Relaxed structures from a DFT study of the Ti vacancy at the prismatic ⟨a⟩ edge dislocation in Ti (P63/mmc)

They can include metastable forms and reference structures, such as a clean host or a free molecule. Learned potentials proposed many of the starting structures, and made any amorphous part.

The defect in the dipole's cell (Ti647), relaxed in PBEsol with the first 416 atoms held:
647
Lattice="39.0903 0 0 1.3669 30.2865 0 0 0 9.1859" pbc="T T T"
Ti 23.411 1.481 0.001
Ti 35.373 1.464 0.001
Ti 38.375 1.549 0.001
Ti 20.424 1.571 0.001
Ti 2.349 1.72 0.001
Ti 17.387 1.731 0.001
Ti 5.351 1.794 0.001
Ti 8.366 1.8 0.001
Ti 11.387 1.804 0.001
Ti 14.396 1.802 0.001
Ti 24.913 3.932 0.001
Ti 27.893 3.876 0.001
Ti 30.874 3.868 0.001
Ti 33.861 3.909 0.001
Ti 21.937 4.013 0.001
Ti 36.849 3.979 0.001
Ti 0.764 4.079 0.001
Ti 18.945 4.115 0.001
Ti 3.854 4.269 0.001
Ti 6.862 4.295 0.001
Ti 9.87 4.295 0.001
Ti 12.877 4.305 0.001
Ti 15.878 4.289 0.001
Ti 26.432 6.398 0.001
Ti 29.382 6.362 0.001
Ti 32.337 6.375 0.001
Ti 35.302 6.436 0.001
Ti 23.477 6.478 0.001
Ti 38.282 6.525 0.001
Ti 2.228 6.642 0.002
Ti 20.506 6.574 0.001
Ti 17.483 6.685 0.001
Ti 5.391 6.898 0.001
Ti 8.375 6.884 0.002
Ti 11.351 6.891 0.001
Ti 14.333 6.92 0.001
Ti 27.943 8.894 0.002
Ti 30.827 8.877 0.002
Ti 33.71 8.913 0.002
Ti 25.071 8.961 0.001
Ti 36.578 9 0.001
Ti 22.211 9.059 0.001
Ti 39.423 9.109 0.001
Ti 19.377 9.171 0.001
Ti 3.113 9.296 0.001
Ti 16.602 9.344 0.001
Ti 5.839 9.607 0.001
Ti 8.523 9.632 0
Ti 11.192 9.638 0.001
Ti 13.875 9.627 0
Ti 37.869 11.627 0.001
Ti 20.923 11.703 0.001
Ti 1.561 11.802 0.001
Ti 18.141 11.864 0.001
Ti 4.327 12.024 0.001
Ti 15.372 12.058 0
Ti 7.117 12.158 0
Ti 9.85 12.176 0
Ti 12.583 12.172 0
Ti 19.621 14.385 0.001
Ti 2.85 14.49 0
Ti 16.836 14.532 0
Ti 5.649 14.619 0
Ti 14.035 14.642 0
Ti 8.451 14.713 0
Ti 11.234 14.721 0
Ti 18.288 17.035 0.001
Ti 4.19 17.102 0
Ti 15.478 17.134 0
Ti 7.008 17.199 0
Ti 12.66 17.216 0
Ti 9.834 17.254 0
Ti 16.933 19.626 0.001
Ti 5.546 19.679 0
Ti 8.393 19.742 0
Ti 14.098 19.705 0
Ti 11.25 19.751 0
Ti 4.048 22.139 0
Ti 18.423 22.095 0.001
Ti 6.919 22.209 0
Ti 9.806 22.24 0
Ti 12.693 22.23 0
Ti 15.567 22.177 0
Ti 17.145 24.63 0.001
Ti 5.343 24.656 0.001
Ti 8.299 24.703 0.001
Ti 11.252 24.716 0.001
Ti 14.201 24.69 0
Ti 3.774 27.076 0.001
Ti 6.763 27.138 0.001
Ti 15.732 27.129 0.001
Ti 18.709 27.059 0.001
Ti 9.754 27.17 0.001
Ti 12.748 27.167 0.001
Ti 38.268 29.313 0.001
Ti 2.236 29.48 0.001
Ti 20.234 29.476 0.001
Ti 5.241 29.573 0.001
Ti 8.236 29.614 0.001
Ti 11.249 29.623 0.001
Ti 14.257 29.614 0.001
Ti 17.243 29.571 0.001
Ti 21.884 0.766 2.297
Ti 36.899 0.769 2.298
Ti 0.867 0.935 2.298
Ti 18.854 0.921 2.297
Ti 3.864 1.004 2.298
Ti 6.856 1.041 2.298
Ti 9.875 1.048 2.298
Ti 12.889 1.037 2.298
Ti 15.872 0.995 2.297
Ti 26.385 3.129 2.298
Ti 29.379 3.104 2.298
Ti 32.376 3.125 2.298
Ti 23.403 3.187 2.298
Ti 35.368 3.178 2.298
Ti 20.412 3.292 2.297
Ti 38.373 3.281 2.298
Ti 2.346 3.454 2.298
Ti 5.339 3.489 2.298
Ti 8.357 3.471 2.298
Ti 11.383 3.473 2.298
Ti 14.395 3.491 2.297
Ti 17.376 3.454 2.297
Ti 24.949 5.619 2.298
Ti 27.9 5.572 2.298
Ti 30.854 5.567 2.298
Ti 33.814 5.604 2.298
Ti 22 5.694 2.297
Ti 36.776 5.669 2.298
Ti 0.678 5.772 2.298
Ti 19.022 5.796 2.297
Ti 3.771 5.925 2.298
Ti 6.843 5.861 2.298
Ti 9.865 5.852 2.298
Ti 12.887 5.869 2.298
Ti 15.95 5.94 2.297
Ti 29.377 8.042 2.298
Ti 23.627 8.146 2.298
Ti 26.494 8.072 2.298
Ti 32.266 8.056 2.298
Ti 35.148 8.111 2.298
Ti 20.787 8.239 2.297
Ti 38.002 8.199 2.298
Ti 1.756 8.311 2.298
Ti 7.156 8.42 2.299
Ti 9.861 8.409 2.297
Ti 12.566 8.43 2.298
Ti 17.958 8.35 2.297
Ti 4.507 8.522 2.297
Ti 15.214 8.545 2.297
Ti 22.278 10.708 2.297
Ti 36.501 10.655 2.298
Ti 19.467 10.822 2.297
Ti 39.325 10.765 2.298
Ti 3.027 10.933 2.298
Ti 8.491 11.031 2.296
Ti 11.216 11.036 2.297
Ti 16.682 10.976 2.297
Ti 5.783 11.106 2.297
Ti 13.925 11.126 2.296
Ti 20.94 13.322 2.297
Ti 1.539 13.408 2.297
Ti 18.159 13.468 2.297
Ti 4.312 13.583 2.297
Ti 15.382 13.616 2.296
Ti 7.101 13.678 2.296
Ti 9.845 13.676 2.296
Ti 12.59 13.691 2.296
Ti 19.62 15.993 2.297
Ti 2.842 16.089 2.297
Ti 16.836 16.133 2.297
Ti 5.642 16.208 2.297
Ti 14.029 16.231 2.296
Ti 8.444 16.283 2.297
Ti 11.225 16.29 2.296
Ti 4.16 18.729 2.297
Ti 18.306 18.656 2.297
Ti 6.988 18.82 2.297
Ti 12.653 18.835 2.297
Ti 15.484 18.76 2.297
Ti 9.82 18.866 2.297
Ti 5.482 21.335 2.297
Ti 16.987 21.277 2.297
Ti 8.358 21.395 2.297
Ti 11.242 21.402 2.297
Ti 14.12 21.357 2.297
Ti 3.851 23.811 2.297
Ti 15.668 23.847 2.297
Ti 18.626 23.76 2.297
Ti 6.816 23.886 2.297
Ti 9.772 23.919 2.297
Ti 12.721 23.905 2.297
Ti 20.179 26.227 2.297
Ti 2.291 26.268 2.297
Ti 5.279 26.346 2.297
Ti 17.201 26.312 2.297
Ti 8.265 26.399 2.297
Ti 11.247 26.414 2.297
Ti 14.226 26.38 2.297
Ti 21.695 28.668 2.297
Ti 39.85 28.698 2.297
Ti 3.764 28.789 2.297
Ti 6.75 28.849 2.297
Ti 15.731 28.833 2.297
Ti 18.706 28.764 2.297
Ti 9.744 28.885 2.297
Ti 12.745 28.879 2.297
Ti 23.411 1.481 4.594
Ti 35.373 1.464 4.594
Ti 38.375 1.549 4.594
Ti 20.424 1.571 4.594
Ti 2.349 1.72 4.594
Ti 17.387 1.73 4.594
Ti 5.351 1.794 4.594
Ti 8.366 1.8 4.594
Ti 11.387 1.803 4.594
Ti 14.396 1.802 4.594
Ti 24.913 3.932 4.594
Ti 27.893 3.875 4.594
Ti 30.874 3.868 4.594
Ti 33.861 3.909 4.594
Ti 21.937 4.013 4.594
Ti 36.849 3.979 4.594
Ti 0.764 4.079 4.594
Ti 18.945 4.115 4.594
Ti 3.854 4.269 4.594
Ti 6.862 4.295 4.594
Ti 9.87 4.295 4.594
Ti 12.877 4.305 4.594
Ti 15.878 4.289 4.594
Ti 26.432 6.398 4.594
Ti 29.382 6.362 4.594
Ti 32.337 6.375 4.594
Ti 35.302 6.436 4.594
Ti 23.477 6.478 4.594
Ti 38.282 6.525 4.594
Ti 2.228 6.642 4.595
Ti 20.506 6.574 4.594
Ti 17.483 6.685 4.594
Ti 5.39 6.898 4.594
Ti 8.375 6.884 4.595
Ti 11.351 6.89 4.594
Ti 14.332 6.92 4.594
Ti 27.943 8.894 4.594
Ti 30.827 8.877 4.595
Ti 33.71 8.913 4.595
Ti 25.071 8.961 4.594
Ti 36.578 9 4.594
Ti 22.211 9.059 4.594
Ti 39.423 9.109 4.594
Ti 19.377 9.171 4.594
Ti 3.113 9.296 4.594
Ti 16.602 9.344 4.594
Ti 5.839 9.607 4.594
Ti 8.523 9.632 4.593
Ti 11.192 9.638 4.594
Ti 13.875 9.628 4.593
Ti 37.869 11.626 4.594
Ti 20.923 11.703 4.594
Ti 1.561 11.802 4.594
Ti 18.142 11.864 4.594
Ti 4.327 12.024 4.593
Ti 15.372 12.058 4.593
Ti 7.117 12.158 4.593
Ti 9.85 12.176 4.593
Ti 12.583 12.172 4.593
Ti 19.621 14.385 4.594
Ti 2.85 14.49 4.593
Ti 16.836 14.532 4.593
Ti 5.649 14.619 4.593
Ti 14.035 14.642 4.593
Ti 8.451 14.714 4.593
Ti 11.234 14.721 4.593
Ti 18.288 17.035 4.594
Ti 4.19 17.102 4.593
Ti 15.478 17.134 4.593
Ti 7.008 17.199 4.593
Ti 12.66 17.216 4.593
Ti 9.834 17.254 4.593
Ti 16.933 19.626 4.593
Ti 5.546 19.679 4.593
Ti 8.393 19.742 4.593
Ti 14.098 19.705 4.593
Ti 11.25 19.751 4.593
Ti 4.048 22.139 4.593
Ti 18.423 22.095 4.593
Ti 6.919 22.209 4.593
Ti 9.806 22.24 4.593
Ti 12.693 22.23 4.593
Ti 15.567 22.177 4.593
Ti 17.145 24.63 4.593
Ti 5.343 24.656 4.594
Ti 8.299 24.703 4.593
Ti 11.252 24.716 4.593
Ti 14.201 24.69 4.593
Ti 3.774 27.076 4.594
Ti 6.763 27.138 4.594
Ti 15.732 27.129 4.594
Ti 18.709 27.059 4.594
Ti 9.754 27.17 4.594
Ti 12.748 27.167 4.594
Ti 38.268 29.313 4.594
Ti 2.236 29.48 4.594
Ti 20.234 29.476 4.594
Ti 5.241 29.573 4.594
Ti 8.236 29.614 4.594
Ti 11.249 29.623 4.594
Ti 14.257 29.615 4.594
Ti 17.243 29.571 4.594
Ti 21.884 0.766 6.89
Ti 36.899 0.769 6.89
Ti 0.867 0.935 6.891
Ti 18.854 0.92 6.89
Ti 3.864 1.004 6.89
Ti 6.856 1.041 6.891
Ti 9.875 1.048 6.891
Ti 12.889 1.037 6.89
Ti 15.872 0.995 6.89
Ti 26.385 3.129 6.891
Ti 29.379 3.104 6.891
Ti 32.376 3.125 6.891
Ti 23.403 3.187 6.89
Ti 35.368 3.178 6.891
Ti 20.412 3.292 6.89
Ti 38.373 3.281 6.891
Ti 2.346 3.454 6.891
Ti 5.339 3.489 6.891
Ti 8.357 3.471 6.891
Ti 11.383 3.473 6.891
Ti 14.395 3.491 6.89
Ti 17.376 3.454 6.89
Ti 24.949 5.619 6.891
Ti 27.901 5.572 6.891
Ti 30.854 5.567 6.891
Ti 33.814 5.604 6.891
Ti 22 5.694 6.89
Ti 36.776 5.669 6.891
Ti 0.678 5.773 6.891
Ti 19.022 5.796 6.89
Ti 3.771 5.925 6.891
Ti 6.843 5.861 6.89
Ti 9.865 5.852 6.891
Ti 12.887 5.869 6.891
Ti 15.95 5.94 6.89
Ti 29.377 8.042 6.891
Ti 23.627 8.146 6.891
Ti 26.494 8.072 6.891
Ti 32.266 8.056 6.891
Ti 35.148 8.111 6.891
Ti 20.787 8.239 6.89
Ti 38.002 8.199 6.891
Ti 1.756 8.311 6.891
Ti 7.156 8.42 6.893
Ti 9.861 8.409 6.89
Ti 12.566 8.43 6.89
Ti 17.958 8.35 6.89
Ti 4.507 8.522 6.89
Ti 15.214 8.545 6.89
Ti 22.278 10.708 6.89
Ti 36.501 10.655 6.891
Ti 19.467 10.822 6.89
Ti 39.325 10.765 6.891
Ti 3.027 10.933 6.891
Ti 8.491 11.031 6.889
Ti 11.216 11.037 6.89
Ti 16.682 10.977 6.89
Ti 5.783 11.106 6.89
Ti 13.925 11.126 6.889
Ti 20.94 13.322 6.89
Ti 1.539 13.408 6.89
Ti 18.159 13.468 6.89
Ti 4.312 13.583 6.89
Ti 15.382 13.616 6.889
Ti 7.101 13.678 6.889
Ti 9.845 13.676 6.89
Ti 12.59 13.691 6.889
Ti 19.62 15.993 6.89
Ti 2.842 16.089 6.89
Ti 16.835 16.133 6.89
Ti 5.642 16.209 6.89
Ti 14.029 16.231 6.89
Ti 8.444 16.283 6.89
Ti 11.226 16.29 6.89
Ti 4.16 18.729 6.89
Ti 18.306 18.656 6.89
Ti 6.988 18.82 6.89
Ti 12.653 18.835 6.89
Ti 15.484 18.76 6.89
Ti 9.82 18.866 6.89
Ti 5.482 21.335 6.89
Ti 16.987 21.277 6.89
Ti 8.358 21.395 6.89
Ti 11.242 21.402 6.89
Ti 14.12 21.357 6.89
Ti 3.851 23.811 6.89
Ti 15.668 23.847 6.89
Ti 18.626 23.76 6.89
Ti 6.816 23.886 6.89
Ti 9.772 23.919 6.89
Ti 12.721 23.905 6.89
Ti 20.179 26.227 6.89
Ti 2.291 26.268 6.89
Ti 5.279 26.346 6.89
Ti 17.201 26.312 6.89
Ti 8.265 26.399 6.89
Ti 11.247 26.414 6.89
Ti 14.226 26.38 6.89
Ti 21.695 28.668 6.89
Ti 39.85 28.698 6.89
Ti 3.764 28.789 6.89
Ti 6.75 28.849 6.89
Ti 15.731 28.832 6.89
Ti 18.706 28.764 6.89
Ti 9.744 28.885 6.89
Ti 12.745 28.879 6.89
Ti 26.39 1.417 0.006
Ti 32.385 1.408 0.005
Ti 29.385 11.416 -0.001
Ti 32.226 11.425 -0.001
Ti 26.553 11.482 0.004
Ti 35.056 11.509 0.004
Ti 23.731 11.584 -0.001
Ti 27.996 14.011 -0.001
Ti 30.79 13.961 0.006
Ti 33.584 14.028 -0.001
Ti 22.403 14.238 0.009
Ti 39.159 14.316 0.009
Ti 22.578 19.403 0.028
Ti 19.762 19.524 0.006
Ti 38.967 19.461 0.027
Ti 2.705 19.583 0.006
Ti 24.163 21.9 0.023
Ti 37.374 21.937 0.023
Ti 23.091 24.437 0.042
Ti 29.257 24.393 0.042
Ti 32.261 24.396 0.045
Ti 20.098 24.54 0
Ti 38.457 24.464 0.042
Ti 2.376 24.572 0
Ti 24.73 26.786 0.001
Ti 27.716 26.751 0.026
Ti 33.803 26.754 0.022
Ti 36.801 26.792 0.004
Ti 39.859 26.96 -0.001
Ti 29.238 29.214 0.003
Ti 32.273 29.212 0.006
Ti 23.263 29.32 0.006
Ti 26.662 16.65 0.057
Ti 34.895 16.677 0.059
Ti 28.11 19.185 0.059
Ti 33.429 19.199 0.057
Ti 30.769 19.382 0.229
Ti 26.914 21.691 0.279
Ti 34.619 21.711 0.277
Ti 24.873 0.676 2.297
Ti 27.884 0.655 2.298
Ti 30.884 0.657 2.298
Ti 33.896 0.679 2.298
Ti 27.947 10.544 2.298
Ti 30.804 10.53 2.298
Ti 25.104 10.613 2.297
Ti 33.661 10.567 2.298
Ti 29.37 13.021 2.298
Ti 32.213 13.031 2.298
Ti 26.551 13.109 2.297
Ti 35.032 13.138 2.298
Ti 23.749 13.206 2.297
Ti 37.834 13.253 2.297
Ti 30.783 15.517 2.298
Ti 28.008 15.57 2.297
Ti 33.558 15.588 2.298
Ti 25.181 15.707 2.297
Ti 36.386 15.745 2.298
Ti 22.405 15.867 2.297
Ti 39.154 15.94 2.297
Ti 29.399 18.006 2.297
Ti 32.153 18.014 2.298
Ti 23.951 18.335 2.297
Ti 26.685 18.348 2.297
Ti 34.862 18.385 2.297
Ti 37.596 18.391 2.297
Ti 21.117 18.506 2.297
Ti 1.339 18.587 2.297
Ti 29.03 20.728 2.297
Ti 32.5 20.743 2.298
Ti 25.462 20.75 2.297
Ti 36.083 20.792 2.297
Ti 22.701 21.085 2.297
Ti 38.84 21.148 2.297
Ti 2.584 21.243 2.297
Ti 19.878 21.178 2.297
Ti 30.761 23.232 2.297
Ti 24.747 23.526 2.297
Ti 27.744 23.493 2.297
Ti 33.785 23.51 2.297
Ti 21.583 23.642 2.297
Ti 36.79 23.565 2.297
Ti 39.973 23.694 2.297
Ti 26.217 25.959 2.297
Ti 29.315 25.991 2.297
Ti 32.21 26.001 2.297
Ti 35.306 25.979 2.297
Ti 23.165 26.146 2.297
Ti 38.38 26.183 2.297
Ti 24.747 28.516 2.297
Ti 27.722 28.477 2.297
Ti 30.753 28.462 2.297
Ti 33.792 28.482 2.297
Ti 36.777 28.534 2.297
Ti 26.914 21.691 4.316
Ti 34.619 21.711 4.317
Ti 30.77 19.383 4.366
Ti 26.662 16.65 4.538
Ti 34.895 16.677 4.535
Ti 28.11 19.184 4.535
Ti 33.43 19.199 4.539
Ti 32.261 24.396 4.549
Ti 26.39 1.417 4.589
Ti 29.386 1.378 4.604
Ti 32.384 1.408 4.59
Ti 29.385 11.416 4.596
Ti 32.226 11.425 4.597
Ti 26.553 11.482 4.591
Ti 35.056 11.509 4.591
Ti 23.731 11.584 4.595
Ti 27.996 14.011 4.596
Ti 30.79 13.961 4.59
Ti 33.584 14.027 4.596
Ti 25.201 14.118 4.597
Ti 22.403 14.238 4.586
Ti 36.373 14.155 4.597
Ti 39.159 14.316 4.585
Ti 29.426 16.551 4.606
Ti 32.133 16.558 4.607
Ti 23.874 16.757 4.602
Ti 37.678 16.814 4.603
Ti 21.088 16.907 4.608
Ti 1.376 16.987 4.608
Ti 22.578 19.403 4.567
Ti 19.762 19.524 4.588
Ti 38.966 19.461 4.567
Ti 2.705 19.583 4.588
Ti 24.163 21.9 4.571
Ti 37.375 21.937 4.571
Ti 1.154 22.039 4.618
Ti 21.304 21.995 4.618
Ti 26.178 24.287 4.636
Ti 35.35 24.303 4.639
Ti 23.091 24.437 4.552
Ti 29.258 24.393 4.553
Ti 20.098 24.54 4.594
Ti 38.457 24.464 4.552
Ti 2.376 24.572 4.594
Ti 24.73 26.786 4.594
Ti 27.716 26.751 4.569
Ti 30.758 26.792 4.641
Ti 33.803 26.755 4.573
Ti 36.801 26.791 4.591
Ti 21.697 26.943 4.595
Ti 39.859 26.959 4.595
Ti 26.248 29.249 4.604
Ti 29.238 29.214 4.591
Ti 32.273 29.212 4.589
Ti 35.27 29.244 4.604
Ti 23.263 29.32 4.588
Ti 25.353 19.278 4.695
Ti 36.187 19.317 4.694
Ti 29.424 21.887 4.834
Ti 32.109 21.889 4.839
Ti 27.854 0.648 6.891
Ti 30.911 0.649 6.891
Ti 24.878 0.686 6.891
Ti 33.896 0.688 6.891
Ti 27.946 10.545 6.891
Ti 30.804 10.529 6.891
Ti 25.106 10.613 6.89
Ti 33.663 10.567 6.891
Ti 29.374 13.027 6.891
Ti 32.21 13.037 6.891
Ti 26.548 13.091 6.891
Ti 35.035 13.12 6.891
Ti 23.738 13.213 6.89
Ti 37.846 13.258 6.89
Ti 30.784 15.527 6.891
Ti 27.971 15.589 6.891
Ti 33.597 15.607 6.89
Ti 25.217 15.716 6.89
Ti 22.414 15.829 6.89
Ti 36.349 15.753 6.89
Ti 39.145 15.901 6.89
Ti 26.718 18.105 6.89
Ti 29.45 18.074 6.89
Ti 32.102 18.08 6.89
Ti 34.835 18.129 6.89
Ti 23.866 18.363 6.89
Ti 37.682 18.422 6.89
Ti 1.332 18.64 6.89
Ti 21.125 18.559 6.89
Ti 28.072 20.504 6.89
Ti 33.473 20.522 6.891
Ti 30.77 20.553 6.891
Ti 22.787 21.031 6.89
Ti 25.593 21.08 6.89
Ti 35.952 21.119 6.889
Ti 38.757 21.095 6.89
Ti 2.6 21.237 6.89
Ti 19.862 21.171 6.89
Ti 27.778 23.32 6.89
Ti 33.751 23.343 6.89
Ti 30.764 23.479 6.89
Ti 24.526 23.59 6.89
Ti 37.018 23.63 6.89
Ti 21.612 23.683 6.89
Ti 39.944 23.736 6.89
Ti 26.224 25.995 6.89
Ti 29.19 25.967 6.89
Ti 32.328 25.969 6.89
Ti 35.306 26.018 6.89
Ti 23.168 26.116 6.89
Ti 38.376 26.156 6.89
Ti 27.74 28.444 6.89
Ti 24.716 28.519 6.89
Ti 30.756 28.506 6.89
Ti 33.769 28.455 6.891
Ti 36.801 28.53 6.89
Ti 29.424 21.887 8.947
Ti 32.109 21.889 8.943
Ti 25.353 19.278 9.086
Ti 36.187 19.317 9.086
Ti 26.178 24.287 9.144
Ti 35.352 24.303 9.141
Ti 30.759 26.791 9.14
Ti 29.385 1.378 9.178
Ti 25.201 14.118 9.184
Ti 36.373 14.155 9.184
Ti 29.426 16.551 9.174
Ti 32.133 16.558 9.175
Ti 23.874 16.757 9.179
Ti 37.678 16.814 9.177
Ti 21.088 16.907 9.172
Ti 1.376 16.987 9.171
Ti 1.154 22.039 9.162
Ti 21.304 21.995 9.162
Ti 21.697 26.943 9.185
Ti 26.248 29.249 9.176
Ti 35.27 29.244 9.176
